Relaxed crystal structures

Bi6Fe2Ti3O18 (Cm), relaxed in r2SCAN+U:
{"group": "Cm", "cell": {"a": 5.637, "b": 5.508, "c": 24.681, "beta": 95.66}, "sites": [["Bi", "2a", 0, 0, 0], ["Bi", "2a", 0.0419, 0, 0.1893], ["Bi", "2a", 0.1225, 0, 0.3663], ["Bi", "2a", 0.2163, 0, 0.5335], ["Bi", "2a", 0.3108, 0, 0.6996], ["Bi", "2a", 0.4274, 0, 0.8979], ["Fe", "2a", 0.5909, 0, 0.4392], ["Fe", "2a", 0.6815, 0, 0.6056], ["Ti", "2a", 0.4472, 0, 0.1086], ["Ti", "2a", 0.5196, 0, 0.2737], ["Ti", "2a", 0.7768, 0, 0.7796], ["O", "2a", 0.3821, 0, 0.035], ["O", "2a", 0.4282, 0, 0.1943], ["O", "2a", 0.5008, 0, 0.3516], ["O", "2a", 0.5915, 0, 0.5182], ["O", "2a", 0.6819, 0, 0.6847], ["O", "2a", 0.7931, 0, 0.8498], ["O", "4b", 0.1581, 0.2474, 0.9453], ["O", "4b", 0.1614, 0.2409, 0.1201], ["O", "4b", 0.2202, 0.2402, 0.2709], ["O", "4b", 0.3074, 0.2373, 0.4296], ["O", "4b", 0.3964, 0.2361, 0.5966], ["O", "4b", 0.4895, 0.2402, 0.763]]}

YFeW2O8 (P-1), relaxed in r2SCAN+U:
{"group": "P-1", "cell": {"a": 5.047, "b": 5.713, "c": 10.049, "alpha": 90.96, "beta": 84.73, "gamma": 88.66}, "sites": [["Y", "2i", 0.229, 0.2067, 0.2613], ["Fe", "2i", 0.2507, 0.2018, 0.7348], ["W", "2i", 0.2456, 0.6812, 0.4898], ["W", "2i", 0.2497, 0.6807, 0.0063], ["O", "2i", 0.0237, 0.4429, 0.6217], ["O", "2i", 0.0447, 0.3905, 0.0951], ["O", "2i", 0.0811, 0.8706, 0.1331], ["O", "2i", 0.1275, 0.9134, 0.6157], ["O", "2i", 0.3998, 0.8778, 0.8884], ["O", "2i", 0.3913, 0.8725, 0.3526], ["O", "2i", 0.4548, 0.3865, 0.4036], ["O", "2i", 0.4667, 0.4089, 0.891]]}

Bi2Fe2Al2O9 (Pbam), relaxed in r2SCAN+U:
{"group": "Pbam", "cell": {"a": 7.925, "b": 8.326, "c": 5.906}, "sites": [["Bi", "4g", 0.1827, 0.3218, 0], ["Fe", "4e", 0, 0, 0.2641], ["Al", "4h", 0.1428, 0.6579, 0.5], ["O", "2d", 0, 0.5, 0.5], ["O", "4g", 0.1519, 0.0614, 0], ["O", "4h", 0.146, 0.0901, 0.5], ["O", "8i", 0.1252, 0.7828, 0.2521]]}

BaSrFe4O8 (P-31m), relaxed in r2SCAN+U:
{"group": "P-31m", "cell": {"a": 5.457, "c": 8.084}, "sites": [["Ba", "1a", 0, 0, 0], ["Sr", "1b", 0, 0, 0.5], ["Fe", "4h", "1/3", "2/3", 0.2283], ["O", "2c", "1/3", "2/3", 0], ["O", "6k", 0.3389, 0, 0.2902]]}

NdFeGe2O7 (P21/c), relaxed in r2SCAN+U:
{"group": "P2_1/c", "cell": {"a": 7.248, "b": 6.638, "c": 12.999, "beta": 117.28}, "sites": [["Nd", "4e", 0.2374, 0.147, 0.4761], ["Fe", "4e", 0.2112, 0.1023, 0.7319], ["Ge", "4e", 0.2168, 0.6574, 0.4612], ["Ge", "4e", 0.2962, 0.5894, 0.7211], ["O", "4e", 0.0098, 0.6669, 0.9241], ["O", "4e", 0.1517, 0.6879, 0.186], ["O", "4e", 0.2085, 0.0464, 0.8752], ["O", "4e", 0.2161, 0.107, 0.2803], ["O", "4e", 0.2536, 0.5021, 0.5806], ["O", "4e", 0.4107, 0.6746, 0.9843], ["O", "4e", 0.4355, 0.1257, 0.6946]]}

YFeW2O8 (P-1), relaxed in r2SCAN+U:
{"group": "P-1", "cell": {"a": 5.159, "b": 5.587, "c": 9.858, "alpha": 90.76, "beta": 94.02, "gamma": 90.98}, "sites": [["Y", "2i", 0.244, 0.229, 0], ["Fe", "2i", 0.2528, 0.1691, 0.504], ["W", "2i", 0.2271, 0.6864, 0.2567], ["W", "2i", 0.281, 0.6734, 0.7372], ["O", "2i", 0.0207, 0.5651, 0.861], ["O", "2i", 0.103, 0.9103, 0.1245], ["O", "2i", 0.1076, 0.3756, 0.6482], ["O", "2i", 0.1076, 0.8614, 0.621], ["O", "2i", 0.3732, 0.8808, 0.3892], ["O", "2i", 0.3976, 0.894, 0.8669], ["O", "2i", 0.4172, 0.3866, 0.3536], ["O", "2i", 0.4779, 0.5727, 0.1337]]}

FeScW2O8 (P-1), relaxed in r2SCAN+U:
{"group": "P-1", "cell": {"a": 5.094, "b": 5.646, "c": 9.555, "alpha": 90.77, "beta": 91.59, "gamma": 90.88}, "sites": [["Sc", "2i", 0.2424, 0.1776, 0.0001], ["Fe", "2i", 0.2499, 0.1717, 0.5038], ["W", "2i", 0.2558, 0.6784, 0.2526], ["W", "2i", 0.2539, 0.6692, 0.7436], ["O", "2i", -0.0514, 0.6015, 0.8563], ["O", "2i", 0.096, 0.8857, 0.1147], ["O", "2i", 0.0914, 0.3832, 0.6474], ["O", "2i", 0.107, 0.8694, 0.6244], ["O", "2i", 0.3802, 0.8822, 0.384], ["O", "2i", 0.4009, 0.8743, 0.8774], ["O", "2i", 0.4349, 0.3936, 0.3536], ["O", "2i", 0.5532, 0.6078, 0.1357]]}

Bi2Fe2Al2O9 (Pbam), relaxed in r2SCAN+U:
{"group": "Pbam", "cell": {"a": 7.912, "b": 8.279, "c": 5.814}, "sites": [["Bi", "4g", 0.1703, 0.335, 0], ["Al", "4e", 0, 0, 0.2565], ["Fe", "4h", 0.1521, 0.6663, 0.5], ["O", "2d", 0, 0.5, 0.5], ["O", "4g", 0.1397, 0.0748, 0], ["O", "4h", 0.1255, 0.0908, 0.5], ["O", "8i", 0.1318, 0.8054, 0.2416]]}
